Relaxed crystal structures

Na2CrCl4 (C2/m), relaxed in r2SCAN+rVV10:
{"group": "C2/m", "cell": {"a": 7.862, "b": 10.796, "c": 3.876, "beta": 90.56}, "sites": [["Cr", "2a", 0, 0, 0], ["Na", "4f", 0.25, 0.25, 0.5], ["Cl", "4g", 0, 0.2241, 0], ["Cl", "4i", 0.2262, 0, 0.4186]]}

CaCrCl4 (P-1), relaxed in r2SCAN+rVV10:
{"group": "P-1", "cell": {"a": 3.97, "b": 6.553, "c": 5.79, "alpha": 90.07, "beta": 92.85, "gamma": 91.81}, "sites": [["Cr", "1a", 0, 0, 0], ["Ca", "1e", 0.5, 0.5, 0], ["Cl", "2i", 0.439, 0.1537, 0.2438], ["Cl", "2i", 0.0242, 0.6957, 0.2382]]}

Pb2CrI6 (P-1), relaxed in r2SCAN+rVV10:
{"group": "P-1", "cell": {"a": 4.435, "b": 11.829, "c": 6.879, "alpha": 88.42, "beta": 91.96, "gamma": 79.63}, "sites": [["Cr", "1a", 0, 0, 0], ["Pb", "2i", 0.3244, 0.3271, -0.0041], ["I", "2i", 0.3923, 0.0964, 0.2413], ["I", "2i", 0.8812, 0.1922, 0.7455], ["I", "2i", 0.7872, 0.4318, 0.2766]]}

RbCrI3 (P-1), relaxed in r2SCAN+rVV10:
{"group": "P-1", "cell": {"a": 4.471, "b": 7.456, "c": 12.322, "alpha": 70.95, "beta": 86.82, "gamma": 102.4}, "sites": [["Cr", "2i", 0.7848, 0.0204, 0.1427], ["Rb", "2i", 0.9421, 0.3521, 0.3737], ["I", "2i", 0.6447, 0.7833, 0.3744], ["I", "2i", 0.4292, 0.263, 0.1712], ["I", "2i", 0.1131, 0.7765, 0.0934]]}

K2CrBr4 (C2/m), relaxed in r2SCAN+rVV10:
{"group": "C2/m", "cell": {"a": 9.487, "b": 12.454, "c": 4.294, "beta": 89.58}, "sites": [["Cr", "2a", 0, 0, 0], ["K", "4f", 0.25, 0.25, 0.5], ["Br", "4g", 0, 0.2066, 0], ["Br", "4i", 0.2001, 0, 0.3896]]}

K2CrBr4 (P-1), relaxed in r2SCAN+rVV10:
{"group": "P-1", "cell": {"a": 4.251, "b": 6.731, "c": 8.092, "alpha": 68.48, "beta": 102.74, "gamma": 103.15}, "sites": [["Cr", "1a", 0, 0, 0], ["K", "2i", 0.3432, 0.3521, 0.3248], ["Br", "2i", 0.0622, 0.7807, 0.335], ["Br", "2i", 0.6862, 0.2446, 0.0574]]}

Cs2CrI4 (P-1), relaxed in r2SCAN+rVV10:
{"group": "P-1", "cell": {"a": 4.656, "b": 7.497, "c": 9.446, "alpha": 68.02, "beta": 101.77, "gamma": 103.5}, "sites": [["Cr", "1a", 0, 0, 0], ["Cs", "2i", 0.3542, 0.3381, 0.3317], ["I", "2i", 0.0452, 0.787, 0.3154], ["I", "2i", 0.6874, 0.2414, 0.0455]]}

KCrBr3 (P-1), relaxed in r2SCAN+rVV10:
{"group": "P-1", "cell": {"a": 4.142, "b": 6.892, "c": 11.123, "alpha": 71.12, "beta": 86.54, "gamma": 102.69}, "sites": [["Cr", "2i", 0.7791, 0.0138, 0.1481], ["K", "2i", 0.9484, 0.3647, 0.3708], ["Br", "2i", 0.6426, 0.7736, 0.382], ["Br", "2i", 0.428, 0.2526, 0.1835], ["Br", "2i", 0.1101, 0.7741, 0.0926]]}

CaCr2Cl6 (P-1), relaxed in r2SCAN+rVV10:
{"group": "P-1", "cell": {"a": 3.927, "b": 9.699, "c": 5.78, "alpha": 89.6, "beta": 93.01, "gamma": 82.14}, "sites": [["Cr", "2i", 0.1406, 0.1594, 0.0066], ["Ca", "1e", 0.5, 0.5, 0], ["Cl", "2i", 0.5406, 0.2632, 0.2496], ["Cl", "2i", 0.2449, 0.9519, 0.2357], ["Cl", "2i", 0.0296, 0.3666, 0.7612]]}

RbCrI3 (P-1), relaxed in r2SCAN+rVV10:
{"group": "P-1", "cell": {"a": 4.53, "b": 9.265, "c": 10.039, "alpha": 98.34, "beta": 84.21, "gamma": 106.13}, "sites": [["Cr", "2i", 0.8151, 0.0933, 0.1663], ["Rb", "2i", 0.3801, 0.306, 0.613], ["I", "2i", 0.9522, 0.3721, 0.3168], ["I", "2i", 0.2907, 0.9961, 0.3274], ["I", "2i", 0.3085, 0.188, 0.9849]]}

RbCrI3 (P-1), relaxed in r2SCAN+U+rVV10:
{"group": "P-1", "cell": {"a": 4.54, "b": 9.268, "c": 10.058, "alpha": 98.21, "beta": 84.34, "gamma": 106.11}, "sites": [["Cr", "2i", 0.8151, 0.0938, 0.1661], ["Rb", "2i", 0.3807, 0.3058, 0.612], ["I", "2i", 0.9522, 0.3731, 0.3173], ["I", "2i", 0.2896, 0.9956, 0.3277], ["I", "2i", 0.3097, 0.1889, 0.9844]]}

RbCrI3 (P-1), relaxed in r2SCAN:
{"group": "P-1", "cell": {"a": 4.616, "b": 9.403, "c": 10.407, "alpha": 100.6, "beta": 83.62, "gamma": 106.41}, "sites": [["Cr", "2i", 0.818, 0.0899, 0.1673], ["Rb", "2i", 0.3748, 0.3043, 0.6084], ["I", "2i", 0.9516, 0.3663, 0.3236], ["I", "2i", 0.3, 0.9891, 0.3213], ["I", "2i", 0.3011, 0.1852, 0.9933]]}
